Relaxed point defects in NH3 (P212121)

Each is one defect in a periodic cell, named by the atoms that it adds and removes. Nearby atoms may have rearranged, and its site needn't be the most stable one. Unless it was free, the lattice is the bulk crystal's, which may come from another functional.

One N vacancy (H96N31, charge +1), loosely relaxed in r2SCAN+rVV10:
127
Lattice="6.8108 -5.6333 -5.8176 6.8108 5.6333 -5.8176 6.8108 -5.6333 5.8176" pbc="T T T"
H 13.18 -0.14 -9.511
H 13.69 -0.493 -9.07
H 10.815 -0.092 -8.644
H 14.154 -3.065 -8.04
N 15.116 -2.731 -7.96
H 10.702 -3.139 -7.893
N 11.691 -2.874 -7.922
H 11.726 -1.902 -7.586
H 15.074 -1.789 -7.552
H 8.744 0.818 -7.055
H 12.056 0.903 -6.994
H 15.31 -4.611 -6.818
H 9.687 -0.417 -6.578
N 8.71 -0.12 -6.643
N 12.01 -0.026 -6.563
H 12.983 -0.334 -6.493
H 9.912 2.453 -6.29
H 16.545 -2.829 -6.11
H 13.003 -2.935 -5.96
H 9.805 -2.976 -5.947
H 8.383 -0.022 -5.682
H 11.691 0.118 -5.603
H 8.404 -5.457 -5.476
H 14.792 -5.467 -5.524
H 18.486 -5.487 -5.513
H 11.474 -5.499 -5.385
H 14.403 -2.435 -5.287
N 9.963 2.683 -5.295
H 8.16 2.825 -5.297
N 6.811 -2.563 -5.229
H 7.828 -2.454 -5.199
N 7.113 2.649 -5.242
N 13.482 -2.817 -5.064
H 11.064 -2.42 -5.07
N 10.115 -2.792 -4.991
H 17.201 -3.715 -4.894
H 10.237 1.827 -4.795
H 13.648 -3.763 -4.704
H 6.604 -3.433 -4.736
H 6.941 1.749 -4.675
H 6.725 3.426 -4.703
H 10.224 -3.71 -4.544
H 16.98 -6.572 -4.078
H 6.738 -0.586 -4.126
H 13.484 -6.552 -3.97
H 13.507 -0.91 -3.924
H 10.084 -0.816 -3.867
H 9.952 -6.438 -3.741
N 17.166 -5.624 -3.734
N 6.661 0.328 -3.665
N 13.647 -5.635 -3.54
H 16.247 -5.223 -3.541
H 5.654 0.448 -3.501
N 10.28 0.09 -3.43
H 12.781 0.445 -3.372
N 10.153 -5.532 -3.317
H 12.724 -5.284 -3.282
H 15.894 -2.732 -3.317
H 5.504 -2.44 -3.18
H 8.827 -2.704 -3.093
H 9.381 0.434 -3.088
H 5.094 2.791 -3.101
H 8.694 2.976 -3.082
H 9.256 -5.168 -2.989
H 12.534 -2.686 -2.997
H 14.142 -5.817 -2.663
H 7.09 0.222 -2.74
H 14.538 -3.272 -2.594
H 3.779 -0.097 -2.6
H 10.821 -0.116 -2.585
H 10.679 -5.735 -2.458
H 4.208 -3.147 -2.5
H 14.367 -8.861 -2.446
N 15.476 -2.921 -2.399
N 15.335 -8.554 -2.333
N 11.933 -8.49 -2.342
H 7.448 -3.119 -2.285
N 5.122 -2.747 -2.284
N 8.409 -2.79 -2.163
H 11.235 -3.105 -2.103
N 12.187 -2.739 -2.033
H 15.346 -2.008 -1.954
H 11.793 -7.562 -1.935
H 15.288 -7.617 -1.915
H 4.935 -1.888 -1.756
H 8.314 -1.835 -1.8
H 12.083 -1.765 -1.716
H 1.819 0.883 -1.109
H 12.121 0.969 -1.054
H 12.13 -4.725 -1.004
H 5.06 0.881 -0.965
H 8.423 -4.752 -0.947
N 11.924 -5.667 -0.662
H 2.746 -0.373 -0.652
N 1.781 -0.032 -0.639
N 12.121 0.042 -0.613
N 8.391 0.068 -0.64
H 12.82 -6.135 -0.527
N 8.432 -5.681 -0.518
H 9.338 -0.282 -0.487
H 13.109 -0.184 -0.477
N 4.991 -0.042 -0.52
H 13.369 -8.374 -0.386
H 9.415 -5.936 -0.417
H 13.468 -3.007 -0.359
H 5.951 -0.377 -0.43
H 9.596 -2.982 -0.321
H 6.233 -2.913 -0.252
H 11.012 -2.38 0.192
H 11.515 -5.562 0.269
H 11.151 -8.006 0.384
H 8.06 -5.562 0.43
N 10.139 -2.785 0.529
H 7.601 -2.382 0.456
N 10.23 -8.389 0.599
H 3.934 -2.301 0.611
N 6.679 -2.77 0.657
H 10.366 -3.69 0.95
H 6.858 -3.704 1.039
H 10.166 -6.528 1.85
N 6.883 -5.612 2.279
N 10.289 -5.592 2.251
H 9.353 -5.187 2.304
H 8.887 -2.786 2.536
H 5.492 -2.715 2.53
H 7.297 -5.758 3.202
H 4.196 -3.271 3.372

One N vacancy (H96N31, charge -1), loosely relaxed in r2SCAN+rVV10:
127
Lattice="6.8108 -5.6333 -5.8176 6.8108 5.6333 -5.8176 6.8108 -5.6333 5.8176" pbc="T T T"
H 11.391 0.037 -9.26
H 13.728 -0.235 -9.086
H 13.96 -0.899 -8.782
H 14.469 -3.336 -8.148
H 10.962 -3.136 -8.148
N 11.926 -2.81 -8.057
N 15.393 -2.936 -7.978
H 11.857 -1.87 -7.652
H 15.224 -2.04 -7.509
H 8.808 1.045 -7.044
N 8.83 0.038 -6.839
H 12.055 0.838 -6.78
H 8.551 -4.739 -6.635
H 9.789 -0.194 -6.56
H 12.976 -0.421 -6.273
N 12.013 -0.09 -6.344
H 9.935 -2.958 -6.158
H 13.225 -2.887 -6.088
H 16.629 -2.905 -5.998
H 8.226 -0.131 -6.03
H 9.424 2.788 -5.875
H 18.063 -5.469 -5.734
H 11.47 -5.538 -5.587
N 6.978 -2.277 -5.56
H 7.997 -2.279 -5.607
H 14.844 -5.584 -5.534
H 11.672 0.059 -5.392
H 7.633 -5.074 -5.315
H 11.24 -2.473 -5.308
N 10.273 -2.786 -5.21
H 14.537 -2.418 -5.24
N 6.491 2.882 -5.154
N 13.598 -2.806 -5.139
N 16.966 -2.859 -5.033
H 7.143 3.655 -5.037
H 6.75 -3.039 -4.875
H 13.714 -3.763 -4.783
H 6.923 2.046 -4.754
H 16.982 -3.831 -4.688
H 10.316 -3.696 -4.744
H 10.244 2.015 -4.696
H 17.134 -6.646 -4.14
H 10.119 -0.867 -4.057
H 6.826 -0.677 -4.127
H 13.525 -6.559 -4.007
H 6.524 -4.272 -3.937
H 10.138 -6.524 -3.819
N 17.237 -5.692 -3.783
H 13.573 -0.887 -3.831
N 13.621 -5.608 -3.636
N 10.186 0.046 -3.598
N 6.886 0.152 -3.528
H 9.224 0.378 -3.502
N 10.251 -5.588 -3.414
H 12.682 -5.31 -3.368
H 12.696 0.403 -3.356
H 5.927 0.469 -3.383
H 9.312 -5.219 -3.264
H 12.346 -2.72 -3.278
H 9.069 -2.661 -3.15
H 5.457 2.946 -3.197
H 15.669 -2.656 -3.116
H 8.95 2.931 -3.084
H 16.62 -5.634 -2.969
H 7.698 -3.509 -2.901
H 14.184 -5.671 -2.783
H 5.571 -3.384 -2.824
H 7.225 -0.158 -2.615
H 3.847 -0.12 -2.557
H 10.535 -0.122 -2.65
H 14.528 -8.859 -2.474
H 10.643 -5.723 -2.477
N 11.956 -8.463 -2.363
N 15.483 -8.51 -2.384
H 11.133 -3.37 -2.399
N 8.488 -3.042 -2.401
H 14.282 -2.984 -2.293
N 12.016 -2.866 -2.321
H 4.04 -3.171 -2.188
N 15.265 -2.724 -2.177
H 15.41 -7.543 -2.046
N 5.032 -2.986 -2.015
H 5.127 -1.966 -2.006
H 11.782 -7.56 -1.918
H 8.096 -2.228 -1.923
H 11.792 -1.942 -1.936
H 15.259 -1.782 -1.781
H 11.933 0.927 -1.177
H 8.386 -4.987 -1.054
H 8.635 0.746 -1.064
H 5.176 0.979 -1.054
H 12.229 -4.839 -0.979
N 11.754 -0.006 -0.791
N 8.362 -0.157 -0.663
N 5.06 0.02 -0.707
H 13.456 -8.269 -0.639
N 11.83 -5.677 -0.556
H 6.009 -0.337 -0.581
N 8.49 -5.822 -0.473
H 9.233 -0.673 -0.536
H 12.677 -0.333 -0.501
H 9.494 -5.998 -0.418
H 9.77 -3.096 -0.44
H 12.604 -6.295 -0.289
H 13.204 -2.902 -0.34
N 1.352 0.123 -0.273
H 6.288 -2.956 -0.227
H 2.148 -0.357 0.147
H 11.405 -5.38 0.324
H 4.136 -2.419 0.279
H 7.715 -2.492 0.45
H 8.19 -5.56 0.466
N 10.111 -2.95 0.514
H 11.105 -2.71 0.46
H 11.137 -8.217 0.731
N 6.772 -2.817 0.668
N 3.256 -2.689 0.724
H 10.092 -3.868 0.968
H 6.893 -3.744 1.083
H 10.099 -6.587 1.951
N 6.838 -5.593 2.413
N 10.198 -5.648 2.35
H 9.252 -5.315 2.542
H 9.035 -2.813 2.478
H 5.544 -2.634 2.532
H 4.225 -3.237 3.29
H 7.121 -5.738 3.384

One H vacancy (H95N32, charge -1), loosely relaxed in r2SCAN+rVV10:
127
Lattice="6.8108 -5.6333 -5.8176 6.8108 5.6333 -5.8176 6.8108 -5.6333 5.8176" pbc="T T T"
H 13.517 -0.941 -9.801
H 12.614 0.346 -9.362
H 10.531 -0.087 -8.479
H 10.98 -3.133 -8.346
N 15.543 -2.883 -8.06
N 11.926 -2.831 -8.112
H 11.827 -1.888 -7.724
H 15.276 -1.983 -7.645
H 8.609 0.953 -6.869
H 12.018 0.955 -6.931
H 12.877 -0.348 -6.451
N 8.521 0.021 -6.454
N 11.923 0.009 -6.543
H 9.47 -0.337 -6.34
H 13.184 -2.996 -6.197
H 9.884 -2.882 -6.216
H 16.703 -2.934 -6.079
H 9.776 2.76 -6.143
H 18.051 -5.471 -5.779
H 8.104 -5.504 -5.608
H 11.565 0.117 -5.591
H 14.475 -2.315 -5.475
H 8.158 0.156 -5.508
H 11.532 -5.435 -5.423
H 11.229 -2.393 -5.429
N 13.591 -2.788 -5.281
N 10.249 -2.643 -5.292
H 7.906 -2.446 -5.18
N 10.056 2.913 -5.171
H 7.788 3.119 -5.21
N 6.929 -2.741 -5.136
N 6.816 2.822 -5.099
H 13.814 -3.689 -4.85
H 6.949 -3.702 -4.777
H 10.317 1.998 -4.791
H 17.132 -3.756 -4.719
H 10.255 -3.509 -4.745
H 6.868 1.876 -4.706
H 16.894 -6.526 -4.021
H 6.775 -0.912 -3.959
H 10.135 -0.869 -4.049
H 13.508 -0.921 -3.964
H 13.579 -6.523 -3.933
H 9.739 -6.061 -3.816
N 6.755 -5.573 -3.771
N 16.943 -5.594 -3.595
N 10.246 0.052 -3.608
N 13.686 -5.587 -3.528
H 15.972 -5.305 -3.46
H 12.739 -5.207 -3.469
N 6.801 0.022 -3.537
H 5.827 0.326 -3.491
H 9.297 0.403 -3.472
N 10.322 -5.339 -3.394
H 12.675 0.336 -3.351
H 12.171 -2.795 -3.166
H 15.66 -2.713 -3.206
H 5.614 2.902 -3.182
H 8.985 2.931 -3.219
H 5.707 -2.662 -3.035
H 7.316 -5.447 -2.928
H 9.669 -4.641 -2.93
H 8.946 -2.671 -2.916
H 10.621 -0.125 -2.673
H 10.807 -5.788 -2.614
H 13.996 -5.726 -2.563
H 3.807 -0.145 -2.586
H 7.11 -0.107 -2.566
H 4.215 -3.101 -2.522
H 14.391 -8.773 -2.42
H 14.324 -3.113 -2.351
H 11.015 -8.695 -2.329
N 15.356 -8.451 -2.326
N 11.992 -8.399 -2.255
N 15.294 -2.806 -2.256
H 7.889 2.178 -2.266
N 5.137 -2.808 -2.2
N 11.933 -2.809 -2.173
H 10.94 -3.071 -2.112
N 8.858 -3.189 -2.038
H 15.293 -7.521 -1.9
H 7.852 -3.172 -1.854
H 15.248 -1.86 -1.863
H 11.962 -1.833 -1.856
H 11.961 -7.468 -1.825
H 5.006 -1.889 -1.768
H 8.684 -4.978 -1.106
H 8.613 -1.228 -1.059
H 8.877 0.411 -1.089
H 1.819 0.947 -1.113
H 12.045 0.995 -1.12
H 12.037 -4.733 -1.033
H 5.017 0.959 -1.023
N 8.216 -0.31 -0.8
N 1.738 0.01 -0.705
N 11.893 0.056 -0.739
N 8.491 -5.827 -0.55
N 11.997 -5.662 -0.603
N 5.017 0.037 -0.573
H 2.697 -0.292 -0.527
H 6.006 -0.23 -0.545
H 12.962 -5.917 -0.393
H 13.407 -8.427 -0.282
H 9.4 -6.216 -0.298
H 9.752 -2.91 -0.335
H 12.78 -0.207 -0.309
H 6.292 -2.917 -0.2
H 13.232 -2.902 -0.22
H 8.151 -0.259 0.218
H 8.066 -5.524 0.33
H 11.529 -5.546 0.298
H 11.258 -8.172 0.55
H 7.725 -2.549 0.483
H 11.073 -2.405 0.527
N 10.134 -2.792 0.631
H 4.097 -2.162 0.613
N 10.284 -8.454 0.678
N 6.761 -2.807 0.702
H 10.278 -3.732 1.008
H 6.829 -3.745 1.108
H 10.193 -6.609 1.88
N 10.272 -5.666 2.276
N 6.812 -5.632 2.284
H 9.318 -5.314 2.357
H 8.897 -2.68 2.54
H 5.525 -2.638 2.607
H 7.232 -5.79 3.203

One interstitial N atom (H96N33, charge +1), loosely relaxed in r2SCAN+rVV10:
129
Lattice="6.8108 -5.6333 -5.8176 6.8108 5.6333 -5.8176 6.8108 -5.6333 5.8176" pbc="T T T"
H 12.151 0.026 -9.785
N 13.013 -0.541 -9.6
H 12.049 -2.638 -8.847
H 10.38 -0.143 -8.542
H 14.294 -3.106 -8.081
H 10.749 -3.133 -8.009
N 15.27 -2.821 -7.997
N 11.712 -2.807 -7.901
H 11.648 -1.88 -7.46
H 15.274 -1.919 -7.502
H 8.676 0.86 -6.997
H 11.982 0.872 -6.857
H 11.836 -4.686 -6.771
N 8.628 -0.072 -6.57
H 9.602 -0.355 -6.434
N 11.88 -0.025 -6.369
H 12.833 -0.369 -6.241
H 9.917 2.557 -6.209
H 16.68 -2.868 -6.073
H 9.73 -2.951 -6.026
H 13.038 -2.942 -5.981
H 18.248 -5.463 -5.783
H 14.763 -5.54 -5.565
H 8.246 0.045 -5.632
H 8.271 -5.497 -5.485
H 11.54 -5.486 -5.374
H 11.53 0.194 -5.431
H 14.452 -2.421 -5.347
H 10.96 -2.207 -5.256
H 8.121 2.828 -5.293
H 7.829 -2.473 -5.163
N 7.085 2.665 -5.223
N 9.978 2.77 -5.208
N 13.546 -2.82 -5.102
N 10.097 -2.73 -5.097
N 6.818 -2.624 -5.136
H 17.24 -3.702 -4.784
H 13.734 -3.762 -4.744
H 10.391 -3.621 -4.689
H 6.944 1.762 -4.672
H 10.228 1.888 -4.74
H 6.669 3.478 -4.719
H 6.684 -3.465 -4.573
H 16.848 -6.597 -4.106
H 6.732 -0.615 -4.079
H 13.554 -6.572 -3.972
H 13.524 -0.951 -3.936
H 9.958 -0.789 -3.913
H 9.929 -6.274 -3.781
N 16.964 -5.653 -3.713
H 16.032 -5.232 -3.734
N 13.687 -5.637 -3.571
N 6.676 0.304 -3.622
N 10.203 0.112 -3.492
H 5.676 0.451 -3.462
H 12.747 -5.28 -3.397
H 12.842 0.428 -3.381
N 10.353 -5.453 -3.349
H 15.861 -2.704 -3.253
H 8.908 -2.666 -3.162
N 6.994 -5.499 -3.109
H 9.6 -4.829 -3.054
H 12.485 -2.766 -3.082
H 9.332 0.507 -3.135
H 8.832 2.948 -3.119
H 5.58 -2.517 -2.968
H 7.807 -6.099 -2.868
H 14.121 -5.779 -2.656
H 10.762 -0.102 -2.662
H 7.103 0.187 -2.698
H 3.786 -0.038 -2.577
H 10.998 -8.828 -2.47
H 10.794 -5.772 -2.478
H 14.488 -3.211 -2.545
H 14.308 -8.823 -2.38
N 11.95 -8.482 -2.354
H 7.652 -3.381 -2.373
H 4.176 -3.153 -2.434
N 15.281 -8.53 -2.27
N 15.431 -2.883 -2.34
H 11.176 -3.145 -2.185
N 8.519 -2.857 -2.234
N 5.064 -2.757 -2.122
N 12.129 -2.782 -2.12
H 11.874 -7.564 -1.91
H 15.242 -7.588 -1.861
H 15.315 -1.966 -1.898
H 8.244 -1.948 -1.849
H 12.02 -1.796 -1.85
H 4.832 -1.863 -1.676
H 12.085 1.011 -1.225
H 1.759 0.891 -1.083
H 8.552 -4.849 -0.955
H 12.152 -4.751 -1.042
H 8.547 0.93 -1.026
N 11.995 0.073 -0.813
N 11.977 -5.683 -0.657
N 8.34 -0.015 -0.689
H 9.239 -0.483 -0.574
H 2.717 -0.331 -0.591
N 1.738 -0.034 -0.634
H 12.889 -6.121 -0.52
N 8.555 -5.78 -0.53
H 5.945 -0.331 -0.54
H 12.94 -0.209 -0.548
N 4.981 0.009 -0.539
H 9.534 -6.009 -0.363
H 13.341 -8.503 -0.269
H 9.672 -3.005 -0.325
H 13.463 -3.037 -0.343
H 6.245 -2.917 -0.243
H 11.085 -2.433 0.216
H 11.58 -5.545 0.275
H 8.121 -5.67 0.392
H 7.643 -2.413 0.439
H 11.239 -8.019 0.499
N 10.182 -2.782 0.537
N 10.302 -8.39 0.663
N 6.726 -2.803 0.655
H 3.982 -2.252 0.702
H 6.908 -3.746 1.011
H 10.363 -3.673 1.012
H 10.218 -6.51 1.887
N 6.93 -5.652 2.252
N 10.295 -5.562 2.27
H 9.337 -5.206 2.31
H 5.525 -2.704 2.525
H 8.826 -2.775 2.596
H 7.356 -5.803 3.17

One interstitial N atom (H96N33, charge -1), loosely relaxed in r2SCAN+rVV10:
129
Lattice="6.8108 -5.6333 -5.8176 6.8108 5.6333 -5.8176 6.8108 -5.6333 5.8176" pbc="T T T"
H 12.413 -0.218 -9.8
H 14.466 -0.71 -8.791
H 10.452 -0.166 -8.586
H 14.558 -3.337 -8.164
H 10.914 -3.049 -8.197
N 11.884 -2.742 -8.103
N 15.492 -2.954 -8.014
H 11.837 -1.815 -7.669
H 15.348 -2.064 -7.523
H 8.601 0.955 -6.918
H 11.977 0.936 -6.709
N 8.527 0.02 -6.499
H 9.487 -0.301 -6.37
N 11.92 -0.028 -6.372
H 12.882 -0.358 -6.274
H 13.192 -2.963 -6.149
H 9.761 -2.934 -6.139
H 16.717 -2.944 -5.973
H 9.573 2.725 -5.855
H 18.124 -5.531 -5.784
H 14.893 -5.613 -5.554
H 8.147 0.146 -5.556
H 8.212 -5.7 -5.494
H 11.549 -5.479 -5.547
H 11.163 -2.476 -5.433
H 14.496 -2.35 -5.388
H 11.529 0.021 -5.427
N 10.211 -2.783 -5.232
N 13.595 -2.801 -5.223
N 6.751 -2.62 -5.183
H 7.758 -2.464 -5.213
N 10.208 2.765 -5.056
N 6.532 3.113 -5.046
H 10.301 -3.703 -4.793
H 13.784 -3.722 -4.817
H 7.049 2.277 -4.774
H 7.101 3.934 -4.761
H 6.596 -3.547 -4.733
H 10.32 1.804 -4.715
H 17.169 -3.796 -4.647
H 16.804 -6.605 -4.125
H 13.623 -6.567 -3.955
H 10.156 -1.006 -4.005
H 6.707 -0.785 -4.033
H 10.496 -6.617 -3.918
H 13.574 -0.923 -3.907
N 16.838 -5.678 -3.689
N 7.622 -5.624 -3.712
H 9.466 -5.4 -3.651
N 6.279 -5.13 -3.727
N 10.478 -5.638 -3.614
N 13.655 -5.612 -3.583
H 12.679 -5.303 -3.559
N 10.222 -0.067 -3.596
N 6.937 0.112 -3.588
H 15.868 -5.399 -3.536
H 9.26 0.261 -3.491
H 6.065 0.641 -3.541
H 12.308 -2.74 -3.301
H 12.747 0.345 -3.315
H 5.428 3.022 -3.24
H 15.702 -2.729 -3.148
H 8.997 -2.615 -3.126
H 9.035 2.921 -3.128
H 5.529 -2.668 -2.96
H 8.277 -4.072 -2.876
H 5.989 -4.817 -2.796
H 10.614 -0.169 -2.656
H 3.971 -0.046 -2.651
H 13.958 -5.691 -2.609
H 10.739 -5.649 -2.625
H 7.203 -0.093 -2.62
H 11.031 -8.742 -2.417
N 8.616 -3.201 -2.382
H 11.031 -3.205 -2.392
H 14.312 -3.131 -2.374
H 14.378 -8.794 -2.316
N 11.985 -8.405 -2.28
N 11.982 -2.836 -2.336
N 15.327 -8.425 -2.244
H 4.135 -3.078 -2.218
N 15.281 -2.844 -2.222
N 5.078 -2.724 -2.046
H 7.785 -2.714 -2.046
H 11.887 -1.885 -1.963
H 11.885 -7.479 -1.853
H 15.23 -7.483 -1.849
H 15.23 -1.91 -1.798
H 4.961 -1.763 -1.704
H 11.975 0.976 -1.17
H 8.551 -5.107 -1.092
H 8.726 0.722 -1.071
H 5.086 1.026 -1.082
H 12.112 -4.66 -1.021
H 1.718 0.93 -0.971
N 11.858 0.016 -0.827
H 9.034 -0.858 -0.736
H 2.688 -0.328 -0.679
N 1.704 -0.051 -0.681
N 8.306 -0.143 -0.72
N 5.095 0.081 -0.687
N 11.966 -5.586 -0.607
H 6.085 -0.172 -0.625
N 8.563 -5.904 -0.453
H 12.794 -0.256 -0.523
H 12.892 -5.984 -0.45
H 9.797 -3.062 -0.446
H 13.256 -8.356 -0.335
H 9.549 -6.102 -0.283
H 6.418 -2.896 -0.221
H 13.284 -2.54 -0.246
H 11.565 -5.432 0.32
H 8.18 -5.579 0.438
H 4.305 -2.592 0.387
N 10.106 -2.877 0.516
H 7.833 -2.568 0.541
H 11.09 -2.593 0.472
H 11.248 -8.151 0.677
N 6.857 -2.826 0.701
N 10.286 -8.478 0.788
H 10.13 -3.787 0.986
H 6.891 -3.774 1.09
H 10.189 -6.555 1.914
N 6.882 -5.631 2.331
N 10.285 -5.6 2.276
H 9.339 -5.297 2.514
H 8.844 -2.672 2.614
H 5.558 -2.618 2.602
H 7.296 -5.783 3.258

One interstitial H atom (H97N32, charge +1), loosely relaxed in r2SCAN+rVV10:
129
Lattice="6.8108 -5.6333 -5.8176 6.8108 5.6333 -5.8176 6.8108 -5.6333 5.8176" pbc="T T T"
H 13.643 -0.865 -9.718
H 12.689 0.333 -9.154
H 12.448 -2.632 -8.902
H 10.498 -0.049 -8.48
N 15.407 -2.853 -8.083
N 11.805 -2.765 -8.116
H 11.683 -1.837 -7.695
H 15.184 -1.954 -7.645
H 8.641 0.572 -6.967
H 11.93 0.917 -6.895
N 8.586 -0.343 -6.507
N 11.848 -0.017 -6.479
H 12.809 -0.355 -6.39
H 9.557 -0.587 -6.296
H 16.657 -2.955 -6.202
H 9.811 2.516 -6.103
H 10.686 -2.902 -6.005
H 13.254 -2.746 -5.973
H 8.952 -4.454 -5.657
H 11.607 -5.485 -5.606
H 14.771 -5.467 -5.554
H 8.134 -0.173 -5.604
H 11.512 0.13 -5.525
H 18.115 -5.52 -5.416
N 17.007 -2.837 -5.247
H 7.823 -2.487 -5.172
H 14.674 -2.42 -5.231
N 10.189 2.815 -5.201
H 7.867 3.118 -5.204
N 6.864 -2.829 -5.085
N 13.702 -2.685 -5.056
N 6.887 2.839 -5.104
N 10.507 -2.77 -5.007
H 17.071 -3.771 -4.833
H 6.927 -3.763 -4.659
H 13.734 -3.645 -4.695
H 11.351 -2.291 -4.686
H 6.932 1.894 -4.705
H 10.361 1.953 -4.674
H 10.57 -3.705 -4.581
H 13.433 -6.476 -4.08
H 10.157 -6.474 -4.004
H 16.801 -6.591 -3.935
H 6.732 -0.929 -3.947
H 10.108 -0.79 -3.863
H 13.587 -0.842 -3.892
N 13.515 -5.564 -3.616
N 16.908 -5.629 -3.601
N 6.846 0.015 -3.564
N 6.854 -5.569 -3.469
N 10.213 -5.571 -3.521
H 15.964 -5.257 -3.495
H 12.555 -5.23 -3.511
H 12.596 0.405 -3.527
H 9.242 -5.272 -3.402
N 10.298 0.096 -3.388
H 5.899 0.365 -3.412
H 15.643 -2.949 -3.247
H 5.544 -2.746 -3.212
H 9.384 0.523 -3.232
H 9.07 -2.737 -3.105
H 9.079 3.001 -3.14
H 12.517 -2.684 -3.032
H 13.85 -5.739 -2.668
H 3.776 -0.181 -2.717
H 4.109 2.626 -2.741
H 10.565 -5.765 -2.579
H 7.26 -0.104 -2.635
H 7.239 -5.705 -2.528
H 4.162 -3.22 -2.47
H 10.656 -0.151 -2.461
H 7.703 2.374 -2.544
H 13.939 -8.541 -2.435
N 12.078 -8.398 -2.39
H 7.681 -3.238 -2.411
N 14.976 -8.44 -2.337
H 11.208 -3.32 -2.273
N 15.424 -3.012 -2.25
N 5.098 -2.851 -2.298
H 14.415 -3.166 -2.183
N 8.599 -2.841 -2.205
N 12.103 -2.855 -2.112
H 11.809 -7.531 -1.91
H 15.59 -2.072 -1.891
H 4.961 -1.904 -1.933
H 8.421 -1.892 -1.862
H 15.294 -9.301 -1.775
H 15.164 -7.576 -1.777
H 11.872 -1.939 -1.715
H 5.123 1.009 -1.152
H 8.561 0.933 -1.052
H 12.118 -4.835 -0.956
H 8.59 -4.742 -1.023
H 6.003 -0.314 -0.779
H 2.858 0.078 -0.81
N 5.05 0.055 -0.774
H 12.184 0.725 -0.837
N 1.989 0.601 -0.665
N 11.856 -5.754 -0.587
N 8.405 -5.67 -0.63
N 8.391 0.004 -0.65
H 9.321 -6.089 -0.464
H 9.316 -0.386 -0.463
H 6.263 -2.88 -0.391
H 1.277 -0.07 -0.377
N 11.838 -0.147 -0.437
H 12.728 -6.198 -0.298
H 13.321 -8.587 -0.217
H 9.655 -2.958 -0.165
H 13.315 -2.912 -0.229
H 12.648 -0.652 -0.075
H 11.345 -5.576 0.282
H 7.997 -5.51 0.295
H 7.616 -2.348 0.337
H 4.302 -2.433 0.413
H 11.153 -8.122 0.5
N 6.681 -2.707 0.529
H 10.975 -2.538 0.698
N 10.028 -2.912 0.79
H 6.817 -3.63 0.955
H 10.147 -3.886 1.094
H 10.063 -6.67 1.788
N 10.121 -5.73 2.195
N 6.771 -5.503 2.261
H 9.159 -5.442 2.374
H 5.37 -2.536 2.435
H 8.637 -2.781 2.565
H 7.082 -5.521 3.232
H 4.465 -3.393 3.484

One interstitial H atom (H97N32, charge -1), loosely relaxed in r2SCAN+rVV10:
129
Lattice="6.8108 -5.6333 -5.8176 6.8108 5.6333 -5.8176 6.8108 -5.6333 5.8176" pbc="T T T"
H 13.78 -1.081 -9.923
H 13.119 -0.038 -8.853
H 10.791 0.006 -8.662
N 12.067 -2.886 -8.296
H 14.323 -3.036 -8.178
N 15.282 -2.721 -8.023
H 12.026 -1.918 -7.957
H 15.197 -1.775 -7.634
H 12.15 0.997 -7.073
N 12.232 -0.019 -6.952
H 15.369 -4.524 -6.878
H 8.702 0.748 -6.794
H 13.179 -0.219 -6.617
H 10.338 -2.628 -6.489
N 8.39 -0.145 -6.408
H 9.229 -0.689 -6.171
H 11.568 -0.338 -6.241
H 13.375 -3.013 -6.104
H 16.636 -2.8 -6.092
H 9.772 2.615 -6.128
H 8 -5.442 -5.705
H 18.155 -5.482 -5.56
N 10.554 -2.181 -5.598
H 11.608 -5.51 -5.485
H 14.964 -5.38 -5.53
H 7.944 0.063 -5.511
H 11.539 -2.366 -5.407
H 7.747 2.981 -5.419
N 6.78 2.674 -5.301
H 14.629 -2.491 -5.208
N 10.013 2.836 -5.161
N 13.675 -2.85 -5.142
N 6.664 -2.893 -5.007
H 10.011 -2.735 -4.884
H 6.839 1.737 -4.89
H 6.427 -3.879 -4.835
H 17.018 -3.734 -4.792
H 7.666 -2.874 -4.755
H 13.746 -3.774 -4.702
H 10.212 1.948 -4.683
H 10.29 -0.582 -4.147
H 10.026 -6.501 -3.963
H 16.924 -6.539 -4.036
H 13.771 -6.622 -3.92
H 9.235 -3.49 -3.877
H 6.693 -1.005 -3.906
H 13.484 -0.974 -3.911
N 6.939 -5.727 -3.841
N 16.994 -5.584 -3.666
H 9.998 -4.847 -3.727
N 10.575 -5.713 -3.624
N 6.785 -0.039 -3.57
N 13.72 -5.675 -3.528
H 7.868 -5.461 -3.497
H 12.71 -5.487 -3.505
N 13.596 -0.065 -3.454
N 10.178 0.202 -3.498
H 5.833 0.307 -3.443
H 9.172 0.307 -3.367
H 5.634 2.801 -3.429
H 16.056 -5.334 -3.35
H 12.343 -2.771 -3.179
H 15.74 -2.73 -3.229
H 12.655 0.271 -3.249
H 5.381 -2.732 -3.109
H 8.885 3.006 -3.136
H 10.833 -3.167 -2.733
H 10.723 -5.863 -2.626
H 14.024 -5.767 -2.554
H 8.608 -2.996 -2.606
H 3.869 -0.141 -2.568
H 7.194 -0.087 -2.634
H 10.556 -0.101 -2.598
H 4.288 2.44 -2.591
N 15.403 -8.533 -2.368
H 14.471 -3.328 -2.388
N 11.759 -2.915 -2.352
H 3.998 -3.063 -2.284
N 15.383 -2.885 -2.282
N 11.919 -8.521 -2.199
N 4.976 -2.792 -2.171
H 15.248 -7.655 -1.866
H 11.643 -1.991 -1.925
H 15.222 -1.958 -1.874
H 7.147 -3.033 -1.829
H 4.971 -1.846 -1.777
H 11.727 -7.63 -1.736
N 8.127 -2.776 -1.693
H 8.136 -1.759 -1.563
H 1.903 0.915 -1.161
H 11.821 -4.747 -1.092
H 5.17 0.938 -1.058
H 11.989 0.864 -1.063
H 8.485 -4.706 -0.85
N 11.774 -0.051 -0.65
N 1.708 -0.005 -0.748
N 8.462 0.16 -0.682
H 12.803 -5.952 -0.581
N 11.825 -5.66 -0.623
H 6.114 -0.282 -0.556
H 9.408 -0.22 -0.638
N 5.137 0.009 -0.63
N 8.517 -5.659 -0.47
H 2.615 -0.367 -0.453
H 9.501 -5.925 -0.432
H 13.181 -3.067 -0.412
H 12.679 -0.458 -0.41
H 13.407 -8.397 -0.2
H 9.585 -2.876 -0.179
H 5.909 -3.102 0.102
H 11.53 -5.502 0.342
H 11.077 -2.411 0.339
H 7.451 -2.748 0.374
H 8.186 -5.592 0.495
H 11.155 -8.104 0.622
H 4.081 -2.283 0.624
N 10.177 -8.397 0.685
N 10.173 -2.761 0.657
N 6.575 -2.952 0.863
H 10.349 -3.697 1.028
H 6.718 -3.877 1.284
H 10.127 -6.518 1.895
N 10.296 -5.6 2.318
H 9.379 -5.181 2.473
H 8.989 -2.649 2.539
H 5.534 -2.661 2.715
H 7.243 -5.858 3.267
H 7.661 -3.27 3.258
H 4.202 -3.304 3.402
